Relaxed structures: FrRbAg2Te2

In FrRbAg2Te2, a fraction x of the Ag atoms was replaced by Cu. Every composition used one cell of 12 atoms with 4 of these sites, and the atoms and the lattice relaxed.

FrRbAg2Te2 (C2/m), relaxed in HSE06:
{"group": "C2/m", "cell": {"a": 8.394, "b": 4.849, "c": 11.002, "beta": 90.01}, "sites": [["Ag", "4i", 0.1669, 0.5, 0.7351], ["Fr", "2a", 0, 0, 0], ["Rb", "2c", 0, 0, 0.5], ["Te", "4i", 0.1667, 0.5, 0.2636]]}

FrRbAg2Te2 (C2/m), relaxed in r2SCAN+rVV10:
{"group": "C2/m", "cell": {"a": 8.323, "b": 4.81, "c": 10.685, "beta": 90.01}, "sites": [["Ag", "4i", 0.1669, 0.5, 0.7349], ["Fr", "2a", 0, 0, 0], ["Rb", "2c", 0, 0, 0.5], ["Te", "4i", 0.1665, 0.5, 0.2658]]}

FrRbAg2Te2 (C2/m), relaxed in HSEsol:
{"group": "C2/m", "cell": {"a": 8.26, "b": 4.77, "c": 10.778, "beta": 90.01}, "sites": [["Ag", "4i", 0.1668, 0.5, 0.7357], ["Fr", "2a", 0, 0, 0], ["Rb", "2c", 0, 0, 0.5], ["Te", "4i", 0.1666, 0.5, 0.2638]]}

Fr2Rb2CuAg3Te4 (Cm), relaxed in PBEsol:
{"group": "Cm", "cell": {"a": 23.23, "b": 4.674, "c": 8.107, "beta": 110.42}, "sites": [["Ag", "2a", 0.1314, 0.5, 0.9672], ["Ag", "2a", 0.3685, 0, 0.0355], ["Ag", "2a", 0.3685, 0.5, 0.5354], ["Cu", "2a", 0.1314, 0, 0.4624], ["Fr", "2a", 0.0013, 0, 0.0018], ["Fr", "2a", 0.4993, 0, 0.4992], ["Rb", "2a", 0.2488, 0, 0.2496], ["Rb", "2a", 0.2507, 0.5, 0.7505], ["Te", "2a", 0.1314, 0, 0.7824], ["Te", "2a", 0.1315, 0.5, 0.3114], ["Te", "2a", 0.3678, 0.5, 0.2015], ["Te", "2a", 0.3693, 0, 0.7032]]}

Fr2Rb2CuAg3Te4 (Cm), relaxed in r2SCAN:
{"group": "Cm", "cell": {"a": 23.545, "b": 4.746, "c": 8.239, "beta": 110.47}, "sites": [["Ag", "2a", 0.132, 0.5, 0.968], ["Ag", "2a", 0.3678, 0, 0.0346], ["Ag", "2a", 0.368, 0.5, 0.5347], ["Cu", "2a", 0.1321, 0, 0.4637], ["Fr", "2a", 0.0016, 0, 0.0023], ["Fr", "2a", 0.499, 0, 0.4986], ["Rb", "2a", 0.2486, 0, 0.2495], ["Rb", "2a", 0.251, 0.5, 0.7506], ["Te", "2a", 0.1322, 0, 0.7821], ["Te", "2a", 0.1324, 0.5, 0.313], ["Te", "2a", 0.3665, 0.5, 0.2003], ["Te", "2a", 0.3689, 0, 0.7027]]}

Fr2Rb2CuAg3Te4 (Cm), relaxed in r2SCAN+rVV10:
{"group": "Cm", "cell": {"a": 23.149, "b": 4.718, "c": 8.19, "beta": 110.71}, "sites": [["Ag", "2a", 0.1323, 0.5, 0.9685], ["Ag", "2a", 0.3677, 0, 0.0344], ["Ag", "2a", 0.3677, 0.5, 0.5344], ["Cu", "2a", 0.1324, 0, 0.4639], ["Fr", "2a", 0.0013, 0, 0.0018], ["Fr", "2a", 0.4991, 0, 0.4988], ["Rb", "2a", 0.2487, 0, 0.2494], ["Rb", "2a", 0.2509, 0.5, 0.7507], ["Te", "2a", 0.1325, 0, 0.7829], ["Te", "2a", 0.1326, 0.5, 0.3132], ["Te", "2a", 0.3664, 0.5, 0.2001], ["Te", "2a", 0.3683, 0, 0.7021]]}

Fr2Rb2CuAg3Te4 (Cm), relaxed in HSEsol:
{"group": "Cm", "cell": {"a": 23.219, "b": 4.691, "c": 8.141, "beta": 110.51}, "sites": [["Ag", "2a", 0.1316, 0.5, 0.9675], ["Ag", "2a", 0.3683, 0, 0.035], ["Ag", "2a", 0.3683, 0.5, 0.5351], ["Cu", "2a", 0.1317, 0, 0.4628], ["Fr", "2a", 0.0014, 0, 0.002], ["Fr", "2a", 0.4993, 0, 0.499], ["Rb", "2a", 0.2488, 0, 0.2496], ["Rb", "2a", 0.2507, 0.5, 0.7504], ["Te", "2a", 0.1316, 0, 0.7838], ["Te", "2a", 0.1317, 0.5, 0.3108], ["Te", "2a", 0.3674, 0.5, 0.2008], ["Te", "2a", 0.3692, 0, 0.7032]]}

FrRbCuAgTe2 (C2/m), relaxed in PBEsol:
{"group": "C2/m", "cell": {"a": 23.387, "b": 4.577, "c": 7.97, "beta": 109.83}, "sites": [["Ag", "4i", 0.1188, 0.5, 0.2819], ["Cu", "4i", 0.1187, 0, 0.7887], ["Fr", "4i", 0.248, 0, 0.2475], ["Rb", "2a", 0, 0, 0], ["Rb", "2d", 0, 0.5, 0.5], ["Te", "4i", 0.1181, 0.5, 0.9378], ["Te", "4i", 0.1195, 0, 0.4692]]}

FrRbCuAgTe2 (C2/m), relaxed in r2SCAN:
{"group": "C2/m", "cell": {"a": 23.715, "b": 4.639, "c": 8.093, "beta": 109.8}, "sites": [["Ag", "4i", 0.1181, 0.5, 0.2806], ["Cu", "4i", 0.1179, 0, 0.7871], ["Fr", "4i", 0.2477, 0, 0.2469], ["Rb", "2a", 0, 0, 0], ["Rb", "2d", 0, 0.5, 0.5], ["Te", "4i", 0.1171, 0.5, 0.9361], ["Te", "4i", 0.1188, 0, 0.4691]]}

FrRbCuAgTe2 (C2/m), relaxed in r2SCAN+rVV10:
{"group": "C2/m", "cell": {"a": 23.366, "b": 4.611, "c": 8.043, "beta": 110.03}, "sites": [["Ag", "4i", 0.118, 0.5, 0.2804], ["Cu", "4i", 0.1179, 0, 0.7875], ["Fr", "4i", 0.248, 0, 0.2476], ["Rb", "2a", 0, 0, 0], ["Rb", "2d", 0, 0.5, 0.5], ["Te", "4i", 0.1171, 0.5, 0.9363], ["Te", "4i", 0.1186, 0, 0.4687]]}

FrRbCuAgTe2 (C2/m), relaxed in HSEsol:
{"group": "C2/m", "cell": {"a": 23.356, "b": 4.598, "c": 8.007, "beta": 109.94}, "sites": [["Ag", "4i", 0.1186, 0.5, 0.2817], ["Cu", "4i", 0.1184, 0, 0.788], ["Fr", "4i", 0.2481, 0, 0.2474], ["Rb", "2a", 0, 0, 0], ["Rb", "2d", 0, 0.5, 0.5], ["Te", "4i", 0.1179, 0.5, 0.9383], ["Te", "4i", 0.1194, 0, 0.4677]]}

Fr2Rb2Cu3AgTe4 (Cm), relaxed in PBEsol:
{"group": "Cm", "cell": {"a": 23.485, "b": 4.508, "c": 7.824, "beta": 109.46}, "sites": [["Ag", "2a", 0.1311, 0.5, 0.2939], ["Cu", "2a", 0.1312, 0, 0.8023], ["Cu", "2a", 0.3688, 0, 0.7018], ["Cu", "2a", 0.3689, 0.5, 0.2019], ["Fr", "2a", 0.0005, 0, 0], ["Fr", "2a", 0.4986, 0, 0.4985], ["Rb", "2a", 0.2495, 0, 0.249], ["Rb", "2a", 0.2514, 0.5, 0.7512], ["Te", "2a", 0.1313, 0, 0.481], ["Te", "2a", 0.1314, 0.5, 0.9508], ["Te", "2a", 0.3682, 0.5, 0.5344], ["Te", "2a", 0.3691, 0, 0.0353]]}

Fr2Rb2Cu3AgTe4 (Cm), relaxed in r2SCAN:
{"group": "Cm", "cell": {"a": 23.853, "b": 4.566, "c": 7.934, "beta": 109.42}, "sites": [["Ag", "2a", 0.3685, 0, 0.031], ["Cu", "2a", 0.1315, 0, 0.4647], ["Cu", "2a", 0.1316, 0.5, 0.9648], ["Cu", "2a", 0.3684, 0.5, 0.5391], ["Fr", "2a", 0.0014, 0.5, 0.5012], ["Fr", "2a", 0.4993, 0.5, 0.9989], ["Rb", "2a", 0.2486, 0, 0.2483], ["Rb", "2a", 0.2507, 0.5, 0.7503], ["Te", "2a", 0.1314, 0.5, 0.2977], ["Te", "2a", 0.1325, 0, 0.7988], ["Te", "2a", 0.368, 0, 0.6867], ["Te", "2a", 0.3681, 0.5, 0.2185]]}

Fr2Rb2Cu3AgTe4 (Cm), relaxed in r2SCAN+rVV10:
{"group": "Cm", "cell": {"a": 23.516, "b": 4.539, "c": 7.886, "beta": 109.59}, "sites": [["Ag", "2a", 0.3684, 0, 0.0306], ["Cu", "2a", 0.1317, 0, 0.465], ["Cu", "2a", 0.1318, 0.5, 0.965], ["Cu", "2a", 0.3682, 0.5, 0.539], ["Fr", "2a", 0.0013, 0.5, 0.5011], ["Fr", "2a", 0.4993, 0.5, 0.999], ["Rb", "2a", 0.2487, 0, 0.2485], ["Rb", "2a", 0.2507, 0.5, 0.7503], ["Te", "2a", 0.1317, 0.5, 0.298], ["Te", "2a", 0.1326, 0, 0.799], ["Te", "2a", 0.3678, 0, 0.6865], ["Te", "2a", 0.3679, 0.5, 0.218]]}

Fr2Rb2Cu3AgTe4 (Cm), relaxed in HSEsol:
{"group": "Cm", "cell": {"a": 23.456, "b": 4.531, "c": 7.87, "beta": 109.59}, "sites": [["Ag", "2a", 0.3687, 0, 0.0315], ["Cu", "2a", 0.1313, 0, 0.4645], ["Cu", "2a", 0.1314, 0.5, 0.9646], ["Cu", "2a", 0.3686, 0.5, 0.5391], ["Fr", "2a", 0.0013, 0.5, 0.5013], ["Fr", "2a", 0.4995, 0.5, 0.999], ["Rb", "2a", 0.2487, 0, 0.2486], ["Rb", "2a", 0.2505, 0.5, 0.75], ["Te", "2a", 0.131, 0.5, 0.2973], ["Te", "2a", 0.1319, 0, 0.7984], ["Te", "2a", 0.3685, 0, 0.6885], ["Te", "2a", 0.3686, 0.5, 0.2172]]}

FrRbCu2Te2 (C2/m), relaxed in HSE06:
{"group": "C2/m", "cell": {"a": 7.835, "b": 4.529, "c": 11.312, "beta": 90.01}, "sites": [["Cu", "4i", 0.1673, 0.5, 0.7376], ["Fr", "2a", 0, 0, 0], ["Rb", "2c", 0, 0, 0.5], ["Te", "4i", 0.1664, 0.5, 0.2627]]}

FrRbCu2Te2 (C2/m), relaxed in PBEsol:
{"group": "C2/m", "cell": {"a": 7.662, "b": 4.432, "c": 11.157, "beta": 90.01}, "sites": [["Cu", "4i", 0.1671, 0.5, 0.7383], ["Fr", "2a", 0, 0, 0], ["Rb", "2c", 0, 0, 0.5], ["Te", "4i", 0.1664, 0.5, 0.2623]]}

FrRbCu2Te2 (C2/m), relaxed in r2SCAN:
{"group": "C2/m", "cell": {"a": 7.755, "b": 4.484, "c": 11.342, "beta": 90.01}, "sites": [["Cu", "4i", 0.1672, 0.5, 0.737], ["Fr", "2a", 0, 0, 0], ["Rb", "2c", 0, 0, 0.5], ["Te", "4i", 0.1663, 0.5, 0.2638]]}

FrRbCu2Te2 (C2/m), relaxed in r2SCAN+rVV10:
{"group": "C2/m", "cell": {"a": 7.71, "b": 4.457, "c": 11.187, "beta": 90.01}, "sites": [["Cu", "4i", 0.167, 0.5, 0.7367], ["Fr", "2a", 0, 0, 0], ["Rb", "2c", 0, 0, 0.5], ["Te", "4i", 0.1665, 0.5, 0.264]]}

FrRbCu2Te2 (C2/m), relaxed in HSEsol:
{"group": "C2/m", "cell": {"a": 7.715, "b": 4.456, "c": 11.126, "beta": 90.0}, "sites": [["Cu", "4i", 0.1669, 0.5, 0.7377], ["Fr", "2a", 0, 0, 0], ["Rb", "2c", 0, 0, 0.5], ["Te", "4i", 0.1666, 0.5, 0.2625]]}
